Relaxed surfaces of Nd3CuGe3 (C2/m)

Miller indices refer to the conventional cell with roughly a = 10.9 Å, b = 4.4 Å, c = 14.2 Å, beta = 108.5°. A slab's termination, or an adsorbate's site, needn't be the most stable one. Unless it was free, the lattice is the bulk crystal's, which may come from another functional.

A (20-1) slab (4 Cu, 12 Ge and 12 Nd atoms), relaxed in r2SCAN:
28
Lattice="4.3787 0 0 2.1893 13.3814 0 0 0 24.4602" pbc="T T F"
Nd 4.379 5.241 7.94
Nd 4.379 1.053 7.995
Nd 2.189 10.219 8.024
Ge 2.189 7.239 8.176
Ge 4.379 12.354 8.535
Ge 2.189 3.137 8.676
Cu 4.379 8.119 9.002
Cu 2.189 5.337 10.02
Ge 4.379 10.324 10.239
Ge 2.189 1.064 10.365
Nd 4.379 3.082 10.984
Ge 4.379 6.12 11.013
Nd 2.189 12.407 10.997
Nd 2.189 8.331 11.164
Nd 2.189 5.25 13.296
Ge 4.379 7.462 13.447
Nd 2.189 1.175 13.464
Nd 4.379 10.5 13.476
Ge 2.189 12.517 14.095
Ge 4.379 3.258 14.221
Cu 2.189 8.244 14.44
Cu 4.379 5.463 15.458
Ge 2.189 10.445 15.785
Ge 4.379 1.228 15.925
Ge 2.189 6.342 16.284
Nd 2.189 3.362 16.437
Nd 4.379 8.34 16.52
Nd 4.379 12.529 16.465

A (20-1) slab (4 Cu, 12 Ge and 12 Nd atoms), relaxed in RPBE:
28
Lattice="4.4328 0 0 2.2164 13.5721 0 0 0 24.5792" pbc="T T F"
Nd 4.432 5.296 7.942
Nd 4.433 1.062 8.022
Nd 2.216 10.371 8.048
Ge 2.216 7.331 8.152
Ge 4.433 12.526 8.529
Ge 2.216 3.17 8.67
Cu 4.433 8.24 8.989
Cu 2.216 5.397 10.052
Ge 4.433 10.47 10.294
Ge 2.216 1.079 10.428
Nd 4.433 3.126 11.025
Ge 4.432 6.21 11.05
Nd 2.216 12.584 11.034
Nd 2.216 8.443 11.197
Nd 2.217 5.341 13.382
Nd 2.216 1.2 13.546
Ge 4.433 7.574 13.529
Nd 4.433 10.658 13.554
Ge 2.216 12.705 14.151
Ge 4.433 3.314 14.285
Cu 2.217 8.387 14.528
Cu 4.433 5.544 15.59
Ge 2.217 10.614 15.909
Ge 4.433 1.258 16.05
Ge 2.217 6.453 16.427
Nd 2.217 3.413 16.531
Nd 4.433 8.488 16.637
Nd 4.433 12.722 16.557

A (20-1) slab with C added as an adsorbate (1 C, 8 Cu, 24 Ge and 24 Nd atoms), relaxed in RPBE with the first 30 atoms held:
57
Lattice="8.8656 0 0 2.2164 13.5721 0 0 0 24.5792" pbc="T T F"
Nd 4.432 5.296 6.692
Nd 8.865 5.296 6.692
Nd 4.433 1.062 6.772
Nd 8.865 1.062 6.772
Nd 2.216 10.371 6.798
Nd 6.649 10.371 6.798
Ge 2.216 7.331 6.902
Ge 6.649 7.331 6.902
Ge 4.433 12.526 7.279
Ge 8.866 12.526 7.279
Ge 2.216 3.17 7.42
Ge 6.649 3.17 7.42
Cu 4.433 8.24 7.739
Cu 8.865 8.24 7.739
Cu 2.216 5.397 8.802
Cu 6.649 5.397 8.802
Ge 4.433 10.47 9.044
Ge 8.865 10.47 9.044
Ge 2.216 1.079 9.178
Ge 6.649 1.079 9.178
Nd 4.433 3.126 9.775
Nd 8.866 3.126 9.775
Ge 4.432 6.21 9.8
Ge 8.865 6.21 9.8
Nd 2.216 12.584 9.784
Nd 6.649 12.584 9.784
Nd 2.216 8.443 9.947
Nd 6.649 8.443 9.947
Nd 2.217 5.341 12.132
Nd 6.649 5.341 12.132
Nd 2.211 1.175 12.336
Nd 6.654 1.177 12.337
Ge 4.453 7.569 12.275
Ge 8.845 7.571 12.273
Nd 4.516 10.665 12.261
Nd 8.779 10.663 12.262
Ge 2.215 12.674 12.776
Ge 4.434 3.309 13.056
Ge 8.864 3.314 13.06
Ge 6.649 12.738 13.053
Cu 2.216 8.264 13.239
Cu 6.649 8.389 13.334
Cu 8.851 5.59 14.349
Ge 2.216 10.503 14.299
Cu 4.446 5.58 14.355
Ge 6.647 10.592 14.692
Ge 4.435 1.274 14.809
Ge 8.862 1.327 14.829
Ge 2.215 6.467 15.184
Ge 6.65 6.512 15.208
Nd 2.224 3.42 15.315
Nd 6.644 3.443 15.314
Nd 4.359 8.568 15.477
Nd 8.94 8.572 15.48
Nd 4.146 12.497 15.488
Nd 9.148 12.497 15.488
C 2.214 11.164 16.183

A (20-1) slab with C added as an adsorbate (1 C, 8 Cu, 24 Ge and 24 Nd atoms), relaxed in RPBE with the first 30 atoms held:
57
Lattice="8.8656 0 0 2.2164 13.5721 0 0 0 24.5792" pbc="T T F"
Nd 4.432 5.296 6.692
Nd 8.865 5.296 6.692
Nd 4.433 1.062 6.772
Nd 8.865 1.062 6.772
Nd 2.216 10.371 6.798
Nd 6.649 10.371 6.798
Ge 2.216 7.331 6.902
Ge 6.649 7.331 6.902
Ge 4.433 12.526 7.279
Ge 8.866 12.526 7.279
Ge 2.216 3.17 7.42
Ge 6.649 3.17 7.42
Cu 4.433 8.24 7.739
Cu 8.865 8.24 7.739
Cu 2.216 5.397 8.802
Cu 6.649 5.397 8.802
Ge 4.433 10.47 9.044
Ge 8.865 10.47 9.044
Ge 2.216 1.079 9.178
Ge 6.649 1.079 9.178
Nd 4.433 3.126 9.775
Nd 8.866 3.126 9.775
Ge 4.432 6.21 9.8
Ge 8.865 6.21 9.8
Nd 2.216 12.584 9.784
Nd 6.649 12.584 9.784
Nd 2.216 8.443 9.947
Nd 6.649 8.443 9.947
Nd 2.217 5.341 12.132
Nd 6.649 5.341 12.132
Nd 6.649 1.224 12.341
Ge 4.43 7.584 12.268
Ge 8.868 7.573 12.259
Nd 8.866 10.645 12.269
Nd 4.429 10.669 12.294
Nd 2.218 1.204 12.502
Ge 6.664 12.644 12.886
Ge 2.198 12.651 12.888
Ge 4.446 3.361 13.034
Ge 8.852 3.366 13.034
Cu 2.207 8.402 13.233
Cu 6.658 8.356 13.258
Cu 4.437 5.644 14.287
Cu 8.86 5.651 14.281
Ge 2.183 10.556 14.598
Ge 6.685 10.55 14.597
C 2.214 1.259 15.065
Ge 4.325 1.339 15.099
Ge 8.97 1.338 15.094
Ge 2.211 6.591 15.113
Ge 6.655 6.476 15.206
Nd 6.651 3.459 15.29
Nd 8.864 12.739 15.27
Nd 4.444 8.519 15.4
Nd 8.856 8.534 15.432
Nd 2.21 3.615 15.453
Nd 4.435 12.519 15.464

A (20-1) slab (8 Cu, 24 Ge and 24 Nd atoms), relaxed in RPBE with the first 30 atoms held:
56
Lattice="8.8656 0 0 2.2164 13.5721 0 0 0 24.5792" pbc="T T F"
Nd 4.432 5.296 6.692
Nd 8.865 5.296 6.692
Nd 4.433 1.062 6.772
Nd 8.865 1.062 6.772
Nd 2.216 10.371 6.798
Nd 6.649 10.371 6.798
Ge 2.216 7.331 6.902
Ge 6.649 7.331 6.902
Ge 4.433 12.526 7.279
Ge 8.866 12.526 7.279
Ge 2.216 3.17 7.42
Ge 6.649 3.17 7.42
Cu 4.433 8.24 7.739
Cu 8.865 8.24 7.739
Cu 2.216 5.397 8.802
Cu 6.649 5.397 8.802
Ge 4.433 10.47 9.044
Ge 8.865 10.47 9.044
Ge 2.216 1.079 9.178
Ge 6.649 1.079 9.178
Nd 4.433 3.126 9.775
Nd 8.866 3.126 9.775
Ge 4.432 6.21 9.8
Ge 8.865 6.21 9.8
Nd 2.216 12.584 9.784
Nd 6.649 12.584 9.784
Nd 2.216 8.443 9.947
Nd 6.649 8.443 9.947
Nd 2.217 5.341 12.132
Nd 6.649 5.341 12.132
Nd 2.216 1.197 12.293
Nd 6.649 1.197 12.294
Ge 4.433 7.574 12.271
Ge 8.866 7.573 12.272
Nd 4.432 10.657 12.305
Nd 8.863 10.657 12.305
Ge 2.215 12.699 12.9
Ge 6.648 12.7 12.9
Ge 4.432 3.312 13.032
Ge 8.865 3.313 13.033
Cu 2.217 8.378 13.28
Cu 6.649 8.376 13.281
Cu 4.432 5.546 14.335
Cu 8.865 5.548 14.333
Ge 2.216 10.609 14.658
Ge 6.649 10.607 14.659
Ge 4.433 1.254 14.797
Ge 8.865 1.254 14.798
Ge 2.216 6.453 15.181
Ge 6.649 6.454 15.181
Nd 2.217 3.411 15.279
Nd 6.649 3.412 15.279
Nd 4.431 12.72 15.307
Nd 8.864 12.719 15.307
Nd 4.432 8.488 15.391
Nd 8.866 8.488 15.392
